Relaxed surfaces of CO2Sc3 (C2/c)

Miller indices refer to the conventional cell with roughly a = 5.5 Å, b = 9.5 Å, c = 5.5 Å, beta = 109.7°. A slab's termination, or an adsorbate's site, needn't be the most stable one. Unless it was free, the lattice is the bulk crystal's, which may come from another functional.

A (131) slab (10 C, 20 O and 30 Sc atoms), relaxed in PBEsol:
60
Lattice="7.0891 0 0 2.8505 8.5312 0 0 0 23.9229" pbc="T T F"
C 2.463 0.331 7.473
Sc 7.441 1.072 7.544
C 5.323 1.775 7.469
Sc 3.209 2.443 7.536
O 1.083 3.238 7.51
O 3.879 4.659 7.49
O 6.744 6.04 7.498
O 2.514 7.417 7.508
Sc 7.446 8.213 7.55
Sc 6.011 3.883 7.564
Sc 1.788 5.331 7.608
Sc 4.639 6.807 7.582
Sc 2.482 0.367 9.732
O 7.443 1.07 9.688
Sc 5.333 1.809 9.701
O 3.189 2.486 9.688
C 6.019 3.916 9.71
C 1.788 5.335 9.7
O 4.625 6.768 9.691
O 7.456 8.181 9.691
Sc 8.135 3.242 9.754
Sc 3.907 4.621 9.753
Sc 6.758 6.006 9.755
Sc 9.565 7.446 9.77
C 2.488 0.359 11.943
O 5.321 1.79 11.944
Sc 1.793 5.367 11.94
Sc 0.367 1.027 11.963
Sc 3.178 2.459 11.983
O 8.155 3.208 11.96
Sc 6.03 3.913 11.961
O 3.905 4.618 11.963
O 6.739 6.036 11.979
Sc 4.603 6.799 11.96
C 9.572 7.467 11.98
Sc 7.455 8.178 11.961
Sc 2.495 0.379 14.152
O 7.435 1.057 14.232
Sc 5.302 1.82 14.168
C 3.183 2.491 14.223
Sc 8.153 3.205 14.17
C 6.041 3.91 14.213
Sc 3.925 4.583 14.169
O 8.87 5.339 14.235
Sc 6.727 6.017 14.222
O 4.617 6.756 14.235
Sc 9.578 7.458 14.191
O 7.454 8.176 14.232
Sc 7.421 1.019 16.341
Sc 3.182 2.494 16.315
O 2.456 0.409 16.415
O 5.316 1.786 16.425
O 1.092 3.167 16.433
Sc 6.049 3.943 16.359
O 3.888 4.588 16.413
Sc 8.851 5.383 16.386
Sc 4.619 6.754 16.379
Sc 7.464 8.144 16.373
C 6.736 6.051 16.454
C 2.508 7.494 16.45

A (131) slab with Sc6O4 beyond the crystal's formula (8 C, 20 O and 30 Sc atoms), relaxed in PBEsol:
58
Lattice="7.0891 0 0 2.8505 8.5312 0 0 0 23.9229" pbc="T T F"
C 2.48 0.363 7.464
Sc 0.419 1.025 7.543
O 1.072 3.207 7.488
O 3.908 4.633 7.469
O 6.742 6.046 7.496
O 2.501 7.468 7.489
Sc 3.113 2.485 7.551
Sc 6.046 3.999 7.562
Sc 1.813 5.342 7.598
Sc 4.61 6.794 7.602
Sc 7.395 8.107 7.564
Sc 2.483 0.367 9.735
O 7.431 1.072 9.697
O 3.197 2.486 9.703
Sc 8.138 3.238 9.742
C 6.01 3.897 9.692
Sc 3.91 4.623 9.748
C 1.79 5.33 9.697
O 4.625 6.764 9.713
O 7.456 8.181 9.703
Sc 5.327 1.816 9.778
Sc 6.761 6.01 9.758
Sc 9.565 7.448 9.767
C 2.488 0.358 11.949
O 5.319 1.785 11.936
Sc 1.8 5.358 11.936
Sc 0.371 1.028 11.963
Sc 3.171 2.467 11.986
O 8.155 3.203 11.965
Sc 6.03 3.913 11.961
O 3.905 4.623 11.958
O 6.741 6.041 11.987
Sc 4.6 6.798 11.96
C 9.572 7.468 11.974
Sc 7.455 8.178 11.961
Sc 6.733 6.01 14.145
Sc 2.494 0.378 14.156
O 7.435 1.062 14.21
Sc 5.299 1.816 14.165
C 3.181 2.496 14.226
Sc 8.15 3.203 14.175
C 6.05 3.929 14.231
Sc 3.922 4.588 14.18
O 8.862 5.34 14.22
O 4.629 6.754 14.226
Sc 9.576 7.459 14.188
O 7.454 8.176 14.22
Sc 0.361 1.031 16.32
Sc 3.157 2.484 16.325
O 2.47 0.358 16.434
O 5.318 1.78 16.427
Sc 6.014 3.827 16.361
O 3.898 4.618 16.435
Sc 1.857 5.341 16.372
Sc 4.552 6.801 16.379
Sc 7.515 8.25 16.359
O 8.152 3.193 16.454
C 9.58 7.463 16.459

A (131) slab with Sc8O8 beyond the crystal's formula (16 C, 40 O and 56 Sc atoms), relaxed in PBEsol:
112
Lattice="8.9948 0 0 4.5017 13.4475 0 0 0 23.9229" pbc="T T F"
Sc 1.247 0.1 7.52
O 3.38 0.169 7.534
C 1.121 2.229 7.474
O 5.619 2.221 7.495
Sc 7.905 2.227 7.549
O 3.411 4.544 7.503
C 7.859 4.494 7.482
Sc 10.095 4.479 7.545
Sc 7.764 6.62 7.532
O 10.166 6.746 7.502
O 3.209 9.017 7.547
O 10.346 11.204 7.534
O 12.35 13.38 7.485
Sc 3.362 2.288 7.581
Sc 5.663 4.428 7.61
O 5.634 6.519 7.559
Sc 3.445 6.768 7.594
Sc 10.151 9.018 7.575
Sc 12.372 11.154 7.594
Sc 10.074 13.387 7.57
Sc 3.405 0.006 9.711
Sc 1.168 2.247 9.715
Sc 5.595 2.199 9.745
O 7.882 2.227 9.675
C 3.379 2.267 9.728
O 5.643 4.468 9.705
Sc 7.881 4.477 9.739
O 10.119 4.5 9.69
C 3.384 6.74 9.683
O 7.849 6.728 9.668
Sc 10.144 6.773 9.721
Sc 3.374 8.955 9.74
C 10.082 8.99 9.691
Sc 10.063 11.203 9.725
O 12.41 11.187 9.674
O 5.66 13.437 9.664
C 10.125 13.424 9.661
Sc 12.368 13.424 9.729
Sc 3.384 4.497 9.761
Sc 5.604 6.806 9.755
O 5.662 9.009 9.828
Sc 7.865 9.019 9.771
Sc 5.699 11.156 9.796
O 7.845 11.173 9.824
O 1.139 2.24 11.95
Sc 7.881 2.238 11.919
Sc 3.41 6.73 11.94
O 10.129 6.725 11.949
O 7.886 8.971 11.947
Sc 10.157 13.429 11.898
O 3.386 0.01 11.96
C 7.875 0.001 11.965
Sc 3.374 2.239 11.966
O 5.613 2.242 11.976
O 3.37 4.488 11.974
Sc 5.663 4.516 11.965
C 7.879 4.472 11.952
Sc 10.089 4.483 11.983
C 5.62 6.741 11.971
Sc 7.836 6.697 11.958
O 3.366 8.973 11.973
Sc 5.618 8.975 12.004
Sc 10.125 8.974 11.957
C 5.624 11.212 11.958
Sc 7.844 11.232 12.025
O 10.113 11.203 11.963
Sc 12.4 11.233 11.959
Sc 5.601 13.427 11.963
O 5.654 0.04 14.099
Sc 7.8 0.057 14.127
O 7.837 2.204 14.095
O 1.089 0.026 14.248
Sc 3.436 0.01 14.198
C 3.417 2.223 14.232
Sc 5.634 2.194 14.152
Sc 1.131 2.258 14.183
Sc 3.355 4.44 14.202
Sc 7.895 4.407 14.167
C 10.116 4.473 14.24
O 3.381 6.713 14.233
Sc 5.619 6.736 14.184
O 7.856 6.745 14.218
Sc 10.115 6.716 14.162
C 10.12 8.946 14.195
Sc 3.336 8.966 14.208
O 5.618 8.986 14.248
Sc 7.905 9.014 14.178
Sc 5.633 11.236 14.194
Sc 10.094 11.207 14.211
O 5.651 4.485 14.255
C 7.876 11.237 14.262
O 12.341 11.224 14.259
Sc 1.128 0.059 16.329
Sc 3.349 2.195 16.348
Sc 10.054 4.445 16.329
Sc 7.836 6.785 16.313
Sc 10.137 8.925 16.342
O 3.153 0.009 16.389
O 1.295 2.196 16.376
O 3.334 4.467 16.421
Sc 5.735 4.593 16.391
O 7.865 4.694 16.363
Sc 3.404 6.735 16.378
C 5.64 6.719 16.441
O 10.088 6.669 16.42
C 3.383 8.984 16.449
Sc 5.595 8.986 16.374
O 7.88 8.993 16.427
O 10.12 11.044 16.389
Sc 12.252 11.113 16.403
O 5.651 11.281 16.437
Sc 7.927 11.273 16.352

A (131) slab with CSc3 beyond the crystal's formula (10 C, 18 O and 30 Sc atoms), relaxed in PBEsol:
58
Lattice="7.0891 0 0 2.8505 8.5312 0 0 0 23.9229" pbc="T T F"
C 2.461 0.333 7.486
C 5.319 1.778 7.474
Sc 3.185 2.402 7.495
O 8.163 3.227 7.502
Sc 6.093 3.847 7.53
O 6.75 6.058 7.499
Sc 4.655 6.836 7.549
O 2.511 7.436 7.509
Sc 7.427 1.048 7.552
Sc 8.803 5.375 7.576
Sc 7.462 8.212 7.562
Sc 2.482 0.367 9.737
O 7.444 1.066 9.692
Sc 5.327 1.821 9.69
O 3.187 2.478 9.695
Sc 8.149 3.249 9.745
C 6.021 3.916 9.707
C 1.784 5.336 9.692
Sc 6.749 6.001 9.749
O 4.629 6.778 9.695
O 7.454 8.185 9.7
Sc 3.906 4.618 9.781
Sc 9.566 7.437 9.765
O 5.325 1.788 11.941
Sc 8.877 5.368 11.938
C 2.487 0.359 11.952
Sc 0.365 1.026 11.96
Sc 3.183 2.458 11.985
O 8.157 3.209 11.961
Sc 6.03 3.913 11.961
O 3.903 4.617 11.962
O 6.735 6.038 11.982
Sc 4.605 6.8 11.963
C 9.573 7.466 11.971
Sc 7.455 8.178 11.961
Sc 8.154 3.208 14.142
Sc 2.493 0.389 14.157
O 7.431 1.047 14.228
Sc 5.31 1.825 14.174
C 3.187 2.489 14.231
C 6.039 3.909 14.216
Sc 3.911 4.577 14.178
O 8.873 5.348 14.228
Sc 6.733 6.005 14.233
O 4.615 6.759 14.231
Sc 9.578 7.459 14.186
O 7.456 8.172 14.223
Sc 3.257 2.451 16.347
O 2.46 0.39 16.414
Sc 7.405 0.99 16.374
O 5.31 1.768 16.423
Sc 5.967 3.979 16.392
O 3.897 4.599 16.42
Sc 8.874 5.424 16.428
C 6.74 6.048 16.449
Sc 4.633 6.777 16.37
C 2.509 7.493 16.437
Sc 7.448 8.145 16.361

A (131) slab with C2Sc6 beyond the crystal's formula (10 C, 16 O and 30 Sc atoms), relaxed in PBEsol:
56
Lattice="7.0891 0 0 2.8505 8.5312 0 0 0 23.9229" pbc="T T F"
Sc 7.47 8.204 7.402
C 2.472 0.324 7.476
Sc 7.426 1.041 7.54
C 5.318 1.766 7.457
Sc 3.188 2.397 7.498
O 8.163 3.219 7.494
Sc 6.103 3.838 7.513
O 6.751 6.048 7.468
Sc 4.667 6.828 7.539
O 2.511 7.431 7.473
Sc 8.805 5.375 7.576
Sc 2.435 0.385 9.727
O 7.445 1.071 9.68
Sc 5.336 1.832 9.682
O 3.191 2.481 9.683
Sc 8.154 3.242 9.744
C 6.02 3.915 9.699
C 8.867 5.348 9.683
Sc 6.725 5.981 9.735
O 4.632 6.765 9.683
Sc 2.538 7.429 9.747
Sc 3.9 4.612 9.782
O 5.325 1.806 11.944
Sc 8.875 5.381 11.932
C 2.489 0.358 11.955
Sc 0.352 1.022 11.959
Sc 3.184 2.445 11.991
O 8.155 3.212 11.962
Sc 6.03 3.913 11.961
O 3.905 4.613 11.961
O 6.734 6.02 11.979
Sc 4.619 6.804 11.964
C 9.571 7.468 11.968
Sc 7.455 8.178 11.961
Sc 8.16 3.214 14.141
Sc 2.433 0.397 14.176
O 7.427 1.061 14.24
Sc 5.334 1.844 14.188
C 3.193 2.478 14.24
C 6.039 3.911 14.224
Sc 3.905 4.584 14.179
O 8.869 5.345 14.24
Sc 6.723 5.994 14.241
O 4.615 6.755 14.243
Sc 2.535 7.44 14.195
Sc 3.255 2.451 16.347
Sc 7.393 0.998 16.384
Sc 5.957 3.988 16.41
O 3.896 4.606 16.428
Sc 8.872 5.429 16.425
Sc 4.634 6.785 16.383
C 9.588 7.502 16.446
O 2.46 0.394 16.45
O 5.309 1.778 16.455
C 6.741 6.06 16.466
Sc 7.441 8.153 16.521
